Relaxed structures from a DFT study of W on Ga's site in GaP (F-43m)

They can include metastable forms and reference structures, such as a clean host or a free molecule. Learned potentials proposed many of the starting structures, and made any amorphous part.

A periodic cell (Ga107P108W, charge -1), relaxed in HSE06:
216
Lattice="0 0 16.3558 0 16.3559 0 -16.3559 0 0" pbc="T T T"
Ga -10.912 0 0
Ga -5.443 0 0
Ga -13.632 2.721 0.014
Ga -8.178 2.725 0
Ga 0 5.443 0
Ga -10.902 5.454 0.001
Ga -5.455 5.455 -0.001
Ga -13.631 8.178 0
Ga -8.178 8.178 0.001
Ga -2.725 8.178 0
Ga -10.902 10.902 -0.001
Ga -5.454 10.902 0.001
Ga 0 10.912 0
Ga -8.178 13.631 0
Ga -2.721 13.633 0.014
P -15.011 1.342 1.345
P -1.341 15.011 1.345
P -9.542 1.363 1.362
P -4.087 1.363 1.365
P -12.261 4.096 1.363
P -6.815 4.089 1.364
P -1.363 4.087 1.365
P -14.994 6.814 1.362
P -9.539 6.817 1.363
P -4.089 6.815 1.364
P -12.267 9.541 1.363
P -6.817 9.539 1.363
P -1.363 9.542 1.362
P -14.992 12.269 1.364
P -9.541 12.267 1.363
P -4.096 12.261 1.363
P -12.269 14.992 1.364
P -6.814 14.994 1.362
Ga -13.632 0.013 2.724
Ga -8.178 0 2.725
Ga -16.342 2.721 2.724
Ga -10.905 2.727 2.726
Ga -5.447 2.721 2.721
Ga -2.721 5.447 2.721
Ga -13.629 5.451 2.726
Ga -8.177 5.451 2.725
Ga -10.905 8.179 2.725
Ga -5.451 8.177 2.725
Ga 0 8.178 2.725
Ga -13.635 10.909 2.721
Ga -8.179 10.905 2.725
Ga -2.727 10.905 2.726
Ga -10.909 13.635 2.721
Ga -5.451 13.63 2.726
Ga -0.013 13.632 2.724
Ga -2.721 16.342 2.723
P -12.261 1.364 4.095
P -6.815 1.364 4.089
P -1.364 1.364 4.087
P -14.993 4.096 4.095
P -9.54 4.09 4.09
P -4.088 4.088 4.088
P -12.266 6.816 4.089
P -6.815 6.815 4.089
P -1.364 6.815 4.089
P -14.993 9.541 4.089
P -9.541 9.542 4.089
P -4.09 9.54 4.09
P -12.268 12.268 4.088
P -6.816 12.266 4.09
P -1.364 12.261 4.095
P -14.992 14.992 4.087
P -9.541 14.993 4.089
P -4.096 14.993 4.095
Ga 0 0 5.444
Ga -2.721 2.721 5.446
Ga -5.45 5.45 5.45
Ga -10.906 10.906 5.449
Ga -13.635 13.635 5.447
Ga -10.902 0.001 5.454
Ga -5.454 -0.001 5.454
Ga -13.63 2.727 5.451
Ga -8.177 2.725 5.451
Ga -10.905 5.452 5.451
Ga 0.001 5.454 5.454
Ga -13.631 8.179 5.451
Ga -8.178 8.178 5.451
Ga -2.725 8.178 5.451
Ga -5.452 10.905 5.451
Ga -0.001 10.902 5.454
Ga -8.179 13.631 5.451
Ga -2.727 13.63 5.451
P -14.993 1.363 6.814
P -9.539 1.364 6.817
P -4.089 1.364 6.815
P -12.266 4.09 6.816
P -6.815 4.089 6.815
P -1.364 4.089 6.815
P -14.992 6.817 6.817
P -9.541 6.815 6.815
P -4.089 6.815 6.815
P -12.267 9.542 6.814
P -6.815 9.541 6.815
P -1.364 9.539 6.817
P -14.993 12.267 6.815
P -9.541 12.267 6.814
P -4.09 12.266 6.816
P -12.267 14.993 6.815
P -6.817 14.993 6.817
P -1.363 14.994 6.814
Ga -13.631 0 8.178
Ga -8.178 -0.001 8.178
Ga -2.725 0 8.178
Ga -10.905 2.725 8.178
Ga -5.451 2.725 8.177
Ga 0 2.725 8.178
Ga -13.631 5.451 8.179
Ga -8.178 5.451 8.178
Ga -2.725 5.451 8.177
Ga -10.905 8.178 8.178
Ga -5.451 8.178 8.178
Ga 0.001 8.178 8.178
Ga -13.631 10.905 8.177
Ga -8.178 10.905 8.178
Ga -2.725 10.905 8.178
Ga -10.905 13.631 8.177
Ga -5.451 13.631 8.179
Ga 0 13.631 8.178
P -12.266 1.364 9.541
P -6.817 1.364 9.538
P -1.362 1.362 9.542
P -14.992 4.089 9.541
P -9.541 4.089 9.541
P -4.089 4.09 9.54
P -12.267 6.815 9.541
P -6.815 6.815 9.541
P -1.364 6.817 9.538
P -14.992 9.539 9.539
P -9.541 9.541 9.541
P -4.089 9.541 9.541
P -12.266 12.266 9.539
P -6.815 12.267 9.541
P -1.364 12.267 9.541
P -14.994 14.994 9.542
P -9.539 14.993 9.539
P -4.089 14.992 9.541
Ga -10.902 -0.001 10.902
Ga -5.455 0.001 10.901
Ga 0 0 10.913
Ga -13.635 2.721 10.909
Ga -8.179 2.725 10.905
Ga -2.726 2.726 10.905
Ga -10.906 5.45 10.906
Ga -5.451 5.451 10.904
Ga -0.001 5.455 10.901
Ga -13.631 8.177 10.905
Ga -8.178 8.178 10.905
Ga -2.725 8.179 10.905
Ga -10.904 10.905 10.904
Ga -5.45 10.906 10.906
Ga 0.001 10.902 10.902
Ga -13.629 13.63 10.904
Ga -8.177 13.631 10.905
Ga -2.721 13.635 10.909
P -14.991 1.363 12.269
P -9.541 1.364 12.266
P -4.096 1.364 12.26
P -12.268 4.088 12.268
P -6.816 4.09 12.266
P -1.363 4.096 12.26
P -14.992 6.815 12.267
P -9.541 6.815 12.266
P -4.089 6.816 12.266
P -12.266 9.54 12.266
P -6.815 9.541 12.267
P -1.364 9.541 12.267
P -14.993 12.261 12.26
P -9.54 12.266 12.266
P -4.088 12.268 12.268
P -12.261 14.993 12.26
P -6.815 14.992 12.267
P -1.363 14.991 12.269
Ga -8.178 0 13.631
Ga -2.725 0.011 13.631
Ga -10.909 2.721 13.635
Ga -5.451 2.726 13.63
Ga -0.011 2.725 13.631
Ga -13.635 5.447 13.635
Ga -8.179 5.451 13.631
Ga -2.726 5.451 13.63
Ga -10.905 8.178 13.631
Ga -5.451 8.179 13.631
Ga 0 8.178 13.631
Ga -13.63 10.905 13.629
Ga -8.177 10.905 13.631
Ga -2.721 10.91 13.635
Ga -16.342 13.632 13.635
Ga -10.905 13.63 13.629
Ga -5.447 13.635 13.635
Ga -13.632 16.342 13.635
P -12.269 1.364 14.992
P -6.814 1.362 14.994
P -1.351 1.351 15.005
P -14.991 4.087 14.993
P -9.541 4.089 14.992
P -4.096 4.096 14.992
P -12.266 6.815 14.992
P -6.817 6.818 14.992
P -1.362 6.814 14.994
P -14.993 9.542 14.993
P -9.539 9.539 14.992
P -4.089 9.541 14.992
P -12.261 12.261 14.991
P -6.815 12.267 14.992
P -1.364 12.269 14.992
P -15.011 15.012 15.014
P -9.542 14.994 14.993
P -4.087 14.991 14.993
Ga -2.725 2.725 16.345
Ga -13.632 13.632 16.343
W -0.003 0.004 16.352
